Relaxed structures from a DFT study of the reaction SiHCl3(g) → SiHCl2* + Cl* (dissociative adsorption) at the two atoms of one dimer (bare Ge and bare Ge) on otherwise H-covered Si0.75Ge0.25(001)-2×1, strained to the lattice of Si (−1.0%)

They can include metastable forms and reference structures, such as a clean host or a free molecule. Learned potentials proposed many of the starting structures, and made any amorphous part.

A slab (Cl3Ge29H47Si84), relaxed in r2SCAN+rVV10 with the first 64 atoms held:
163
Lattice="15.3748 0 0 0 15.3748 0 0 0 27.5" pbc="T T F"
H 1.922 0.796 6.033
H 5.766 0.796 6.033
H 9.609 0.796 6.033
H 13.453 0.758 6
H 1.922 3.047 6.033
H 5.766 3.047 6.033
H 9.609 3.047 6.033
H 13.453 3.085 6
H 1.922 4.64 6.033
H 5.766 4.64 6.033
H 9.609 4.602 6
H 13.453 4.602 6
H 1.922 6.891 6.033
H 5.766 6.891 6.033
H 9.609 6.929 6
H 13.453 6.929 6
H 1.922 8.446 6
H 5.766 8.483 6.033
H 9.609 8.483 6.033
H 13.453 8.483 6.033
H 5.766 10.735 6.033
H 9.609 10.735 6.033
H 13.453 10.735 6.033
H 1.922 10.773 6
H 1.922 12.327 6.033
H 5.766 12.327 6.033
H 9.609 12.327 6.033
H 13.453 12.327 6.033
H 1.922 14.579 6.033
H 5.766 14.579 6.033
H 9.609 14.579 6.033
H 13.453 14.579 6.033
Si 1.922 1.922 7.009
Si 5.766 1.922 7.009
Si 9.609 1.922 7.009
Ge 13.453 1.922 7.009
Si 1.922 5.766 7.009
Si 5.766 5.766 7.009
Ge 9.609 5.766 7.009
Ge 13.453 5.766 7.009
Ge 1.922 9.609 7.009
Si 5.766 9.609 7.009
Si 9.609 9.609 7.009
Si 13.453 9.609 7.009
Si 1.922 13.453 7.009
Si 5.766 13.453 7.009
Si 9.609 13.453 7.009
Si 13.453 13.453 7.009
Si 0 1.922 8.391
Ge 3.844 1.922 8.391
Si 7.687 1.922 8.391
Si 11.531 1.922 8.391
Ge 0 5.766 8.391
Si 3.844 5.766 8.391
Si 7.687 5.766 8.391
Si 11.531 5.766 8.391
Si 0 9.609 8.391
Si 3.844 9.609 8.391
Si 7.687 9.609 8.391
Si 11.531 9.609 8.391
Ge 0 13.453 8.391
Ge 3.844 13.453 8.391
Si 7.687 13.453 8.391
Si 11.531 13.453 8.391
Si 7.633 3.846 9.74
Si 11.577 3.844 9.739
Si 7.681 11.531 9.74
Si 11.546 11.531 9.741
Si 7.656 0 9.758
Ge 11.562 -0.001 9.793
Si 15.345 0.025 9.779
Si 15.348 3.817 9.774
Si 3.861 3.868 9.77
Si 0.007 7.713 9.764
Si 3.867 7.69 9.753
Ge 7.649 7.685 9.797
Ge 11.541 7.688 9.781
Si 0 11.506 9.763
Si 3.86 11.507 9.764
Ge 3.871 15.371 9.841
Si 9.612 11.532 11.044
Si 1.882 0.006 11.106
Si 1.916 3.844 11.061
Ge 9.605 3.847 11.061
Si 1.934 7.691 11.063
Si 9.606 7.695 11.131
Si 1.93 11.522 11.065
Si 9.575 15.373 11.081
Si 13.482 0.009 11.243
Si 13.449 3.804 11.193
Si 5.756 3.851 11.183
Si 5.722 7.687 11.219
Ge 13.492 7.714 11.24
Ge 5.778 11.544 11.216
Ge 13.46 11.539 11.212
Si 5.805 15.353 11.242
Si 1.909 1.938 12.4
Si 9.601 1.903 12.41
Si 1.906 5.764 12.385
Si 9.591 5.779 12.444
Si 1.926 9.606 12.397
Si 9.592 9.633 12.411
Si 1.921 13.443 12.394
Si 9.59 13.444 12.374
Ge 5.737 1.932 12.632
Si 13.419 1.921 12.63
Ge 5.747 5.758 12.647
Si 13.492 13.476 12.636
Ge 13.474 5.724 12.657
Ge 5.792 9.583 12.691
Si 13.476 9.63 12.679
Si 5.784 13.469 12.662
Ge 0.071 1.938 13.927
Si 11.411 1.916 13.891
Si 3.695 1.952 13.901
Si 11.431 5.703 13.916
Si 0.137 5.763 13.924
Si 3.694 5.76 13.896
Si 0.122 9.614 13.908
Si 3.718 9.581 13.91
Si 11.446 9.673 13.883
Si 0.118 13.44 13.899
Si 7.808 13.432 13.897
Si 3.743 13.457 13.873
Ge 11.442 13.46 13.892
Ge 7.789 1.901 13.956
Ge 7.793 5.87 14.009
Si 7.842 9.552 13.972
Ge 10.51 7.699 14.844
Si 10.814 0.017 15.142
Si 3.124 3.857 15.142
Si 0.72 7.693 15.127
Si 3.121 7.673 15.13
Si 0.697 11.531 15.137
Si 8.384 11.519 15.123
Si 10.786 11.532 15.147
Si 0.688 15.346 15.142
Ge 3.128 0.002 15.153
Si 10.841 3.811 15.159
Si 0.727 3.87 15.175
Ge 8.408 3.86 15.24
Ge 3.14 11.531 15.156
Si 8.415 15.317 15.157
Ge 8.142 7.759 15.62
H 11.378 0.013 16.525
H 11.457 3.806 16.518
H 3.699 3.857 16.52
H 0.189 7.692 16.52
H 3.662 7.662 16.52
H 0.146 11.535 16.524
H 11.347 11.525 16.53
H 7.861 11.554 16.522
H 0.141 15.331 16.53
H 7.88 15.291 16.55
H 0.182 3.881 16.565
H 11.626 7.73 16.627
H 3.703 11.552 16.584
H 3.698 15.369 16.578
H 7.899 3.823 16.69
Si 12.3 7.741 17.956
Cl 13.449 9.402 18.046
Cl 13.417 6.06 18.087
Cl 10.866 7.772 19.375

A slab (Cl3Ge29H47Si84), relaxed in r2SCAN+rVV10 with the first 64 atoms held:
163
Lattice="15.3748 0 0 0 15.3748 0 0 0 27.5" pbc="T T F"
H 1.922 0.796 6.033
H 5.766 0.796 6.033
H 9.609 0.796 6.033
H 13.453 0.758 6
H 1.922 3.047 6.033
H 5.766 3.047 6.033
H 9.609 3.047 6.033
H 13.453 3.085 6
H 1.922 4.64 6.033
H 5.766 4.64 6.033
H 9.609 4.602 6
H 13.453 4.602 6
H 1.922 6.891 6.033
H 5.766 6.891 6.033
H 9.609 6.929 6
H 13.453 6.929 6
H 1.922 8.446 6
H 5.766 8.483 6.033
H 9.609 8.483 6.033
H 13.453 8.483 6.033
H 5.766 10.735 6.033
H 9.609 10.735 6.033
H 13.453 10.735 6.033
H 1.922 10.773 6
H 1.922 12.327 6.033
H 5.766 12.327 6.033
H 9.609 12.327 6.033
H 13.453 12.327 6.033
H 1.922 14.579 6.033
H 5.766 14.579 6.033
H 9.609 14.579 6.033
H 13.453 14.579 6.033
Si 1.922 1.922 7.009
Si 5.766 1.922 7.009
Si 9.609 1.922 7.009
Ge 13.453 1.922 7.009
Si 1.922 5.766 7.009
Si 5.766 5.766 7.009
Ge 9.609 5.766 7.009
Ge 13.453 5.766 7.009
Ge 1.922 9.609 7.009
Si 5.766 9.609 7.009
Si 9.609 9.609 7.009
Si 13.453 9.609 7.009
Si 1.922 13.453 7.009
Si 5.766 13.453 7.009
Si 9.609 13.453 7.009
Si 13.453 13.453 7.009
Si 0 1.922 8.391
Ge 3.844 1.922 8.391
Si 7.687 1.922 8.391
Si 11.531 1.922 8.391
Ge 0 5.766 8.391
Si 3.844 5.766 8.391
Si 7.687 5.766 8.391
Si 11.531 5.766 8.391
Si 0 9.609 8.391
Si 3.844 9.609 8.391
Si 7.687 9.609 8.391
Si 11.531 9.609 8.391
Ge 0 13.453 8.391
Ge 3.844 13.453 8.391
Si 7.687 13.453 8.391
Si 11.531 13.453 8.391
Si 7.636 3.849 9.743
Si 11.578 3.844 9.739
Si 7.676 11.532 9.737
Si 11.545 11.531 9.74
Si 7.654 -0.001 9.757
Ge 11.562 -0.001 9.793
Si 15.347 0.025 9.778
Si 15.349 3.818 9.775
Si 3.864 3.869 9.772
Si 0.008 7.712 9.764
Si 3.869 7.689 9.754
Ge 7.648 7.684 9.797
Ge 11.54 7.688 9.781
Si 0 11.506 9.762
Si 3.86 11.507 9.765
Ge 3.871 15.371 9.841
Si 9.607 11.537 11.038
Si 1.882 0.006 11.107
Si 1.918 3.843 11.062
Ge 9.61 3.854 11.067
Si 1.935 7.69 11.063
Si 9.605 7.695 11.131
Si 1.929 11.521 11.066
Si 9.573 15.372 11.077
Si 13.484 0.006 11.239
Si 13.45 3.804 11.192
Si 5.759 3.853 11.187
Si 5.723 7.687 11.223
Ge 13.492 7.713 11.239
Ge 5.776 11.543 11.219
Ge 13.46 11.538 11.21
Si 5.805 15.352 11.244
Si 1.908 1.937 12.401
Si 9.597 1.902 12.403
Si 1.91 5.764 12.385
Si 1.924 9.605 12.397
Si 9.582 9.639 12.398
Si 1.92 13.442 12.395
Si 9.589 13.445 12.373
Si 9.599 5.787 12.459
Ge 5.737 1.932 12.634
Si 13.422 1.918 12.624
Si 13.492 13.474 12.634
Ge 13.473 5.723 12.658
Ge 5.752 5.761 12.657
Ge 5.791 9.582 12.697
Si 13.472 9.629 12.674
Si 5.783 13.468 12.664
Ge 0.069 1.936 13.928
Si 11.411 1.905 13.873
Si 3.694 1.951 13.903
Si 11.443 5.705 13.941
Si 0.138 5.761 13.921
Si 3.694 5.761 13.9
Si 0.117 9.614 13.905
Si 3.714 9.58 13.913
Si 11.433 9.669 13.858
Si 0.116 13.438 13.898
Si 7.809 13.432 13.898
Si 3.742 13.455 13.874
Ge 11.443 13.455 13.89
Ge 7.79 1.9 13.956
Ge 7.801 5.87 14.025
Si 7.844 9.553 13.973
Ge 10.513 7.707 14.85
Si 10.817 0.014 15.137
Si 10.848 3.791 15.149
Si 3.124 3.857 15.144
Si 0.712 7.693 15.126
Si 3.113 7.672 15.135
Si 0.692 11.529 15.137
Si 8.388 11.519 15.124
Si 10.79 11.522 15.139
Si 0.687 15.344 15.142
Ge 3.127 0.001 15.154
Si 0.727 3.87 15.175
Ge 8.416 3.854 15.247
Ge 3.135 11.53 15.158
Si 8.418 15.317 15.156
Ge 8.153 7.766 15.631
H 11.384 0.02 16.518
H 11.478 3.743 16.499
H 3.696 3.856 16.523
H 0.173 7.692 16.518
H 3.653 7.663 16.526
H 0.134 11.526 16.522
H 11.364 11.505 16.517
H 7.865 11.554 16.523
H 0.139 15.33 16.53
H 7.885 15.292 16.55
H 0.179 3.888 16.565
H 3.697 11.551 16.587
H 3.697 15.368 16.579
H 7.914 3.812 16.698
H 13.314 5.719 16.713
Cl 12.501 8.432 17.225
Si 12.914 6.531 17.869
Cl 11.233 5.781 18.713
Cl 14.411 6.598 19.23

A slab (Cl3Ge29H47Si84), relaxed in r2SCAN+rVV10 with the first 64 atoms held:
163
Lattice="15.3748 0 0 0 15.3748 0 0 0 27.5" pbc="T T F"
H 1.922 0.796 6.033
H 5.766 0.796 6.033
H 9.609 0.796 6.033
H 13.453 0.758 6
H 1.922 3.047 6.033
H 5.766 3.047 6.033
H 9.609 3.047 6.033
H 13.453 3.085 6
H 1.922 4.64 6.033
H 5.766 4.64 6.033
H 9.609 4.602 6
H 13.453 4.602 6
H 1.922 6.891 6.033
H 5.766 6.891 6.033
H 9.609 6.929 6
H 13.453 6.929 6
H 1.922 8.446 6
H 5.766 8.483 6.033
H 9.609 8.483 6.033
H 13.453 8.483 6.033
H 5.766 10.735 6.033
H 9.609 10.735 6.033
H 13.453 10.735 6.033
H 1.922 10.773 6
H 1.922 12.327 6.033
H 5.766 12.327 6.033
H 9.609 12.327 6.033
H 13.453 12.327 6.033
H 1.922 14.579 6.033
H 5.766 14.579 6.033
H 9.609 14.579 6.033
H 13.453 14.579 6.033
Si 1.922 1.922 7.009
Si 5.766 1.922 7.009
Si 9.609 1.922 7.009
Ge 13.453 1.922 7.009
Si 1.922 5.766 7.009
Si 5.766 5.766 7.009
Ge 9.609 5.766 7.009
Ge 13.453 5.766 7.009
Ge 1.922 9.609 7.009
Si 5.766 9.609 7.009
Si 9.609 9.609 7.009
Si 13.453 9.609 7.009
Si 1.922 13.453 7.009
Si 5.766 13.453 7.009
Si 9.609 13.453 7.009
Si 13.453 13.453 7.009
Si 0 1.922 8.391
Ge 3.844 1.922 8.391
Si 7.687 1.922 8.391
Si 11.531 1.922 8.391
Ge 0 5.766 8.391
Si 3.844 5.766 8.391
Si 7.687 5.766 8.391
Si 11.531 5.766 8.391
Si 0 9.609 8.391
Si 3.844 9.609 8.391
Si 7.687 9.609 8.391
Si 11.531 9.609 8.391
Ge 0 13.453 8.391
Ge 3.844 13.453 8.391
Si 7.687 13.453 8.391
Si 11.531 13.453 8.391
Si 7.636 3.849 9.744
Si 11.578 3.845 9.74
Si 7.676 11.531 9.738
Si 11.545 11.531 9.741
Si 7.654 -0.001 9.756
Ge 11.562 -0.001 9.792
Si 15.346 0.025 9.778
Si 15.349 3.818 9.775
Si 3.862 3.869 9.772
Si 0.007 7.712 9.764
Si 3.867 7.689 9.754
Ge 7.648 7.684 9.797
Ge 11.541 7.688 9.781
Si 0 11.506 9.762
Si 3.859 11.507 9.765
Ge 3.871 15.371 9.84
Si 9.607 11.538 11.039
Si 1.883 0.004 11.105
Si 1.917 3.845 11.064
Ge 9.61 3.854 11.069
Si 1.934 7.689 11.064
Si 9.605 7.694 11.13
Si 1.929 11.52 11.066
Si 9.574 15.373 11.077
Si 13.483 0.007 11.24
Si 13.45 3.804 11.194
Si 5.758 3.853 11.186
Si 5.722 7.688 11.22
Ge 13.492 7.711 11.241
Ge 5.775 11.543 11.218
Ge 13.46 11.539 11.21
Si 5.805 15.351 11.241
Si 1.91 1.935 12.398
Si 9.598 1.902 12.406
Si 1.906 5.764 12.389
Si 1.924 9.604 12.397
Si 9.581 9.639 12.398
Si 1.92 13.442 12.394
Si 9.588 13.447 12.372
Si 9.599 5.788 12.46
Ge 5.737 1.93 12.63
Si 13.422 1.918 12.627
Si 13.493 13.475 12.634
Ge 13.475 5.721 12.663
Ge 5.747 5.762 12.653
Ge 5.788 9.582 12.695
Si 13.475 9.629 12.673
Si 5.782 13.468 12.663
Ge 0.073 1.934 13.925
Si 3.697 1.948 13.899
Si 11.411 1.906 13.879
Si 11.443 5.706 13.945
Si 0.138 5.761 13.932
Si 3.694 5.764 13.9
Si 0.119 9.611 13.906
Si 3.712 9.578 13.914
Si 11.435 9.674 13.858
Si 0.117 13.438 13.899
Si 7.808 13.433 13.896
Si 3.742 13.455 13.874
Ge 11.442 13.458 13.888
Ge 7.788 1.898 13.954
Ge 7.795 5.873 14.017
Si 7.841 9.555 13.971
Ge 10.516 7.712 14.848
Si 10.815 0.014 15.14
Si 3.132 3.854 15.138
Si 0.705 7.694 15.139
Si 3.108 7.673 15.138
Si 0.692 11.528 15.136
Si 8.387 11.52 15.123
Si 10.789 11.527 15.138
Si 0.689 15.344 15.142
Ge 3.128 0.001 15.153
Si 10.838 3.793 15.152
Si 0.737 3.863 15.173
Ge 8.406 3.857 15.239
Ge 3.135 11.529 15.157
Si 8.416 15.317 15.156
Ge 8.146 7.765 15.624
H 11.381 0.016 16.521
H 11.447 3.746 16.512
H 3.703 3.851 16.517
H 0.154 7.702 16.526
H 3.656 7.663 16.527
H 0.136 11.526 16.521
H 11.361 11.513 16.516
H 7.865 11.555 16.522
H 0.142 15.332 16.53
H 7.882 15.293 16.55
H 0.208 3.856 16.567
H 3.698 11.552 16.586
H 3.699 15.369 16.578
H 7.904 3.816 16.692
Cl 12.096 8.363 17.358
H 10.668 5.907 17.779
Cl 13.514 5.456 18.012
Si 11.855 6.571 18.33
Cl 11.612 6.931 20.305
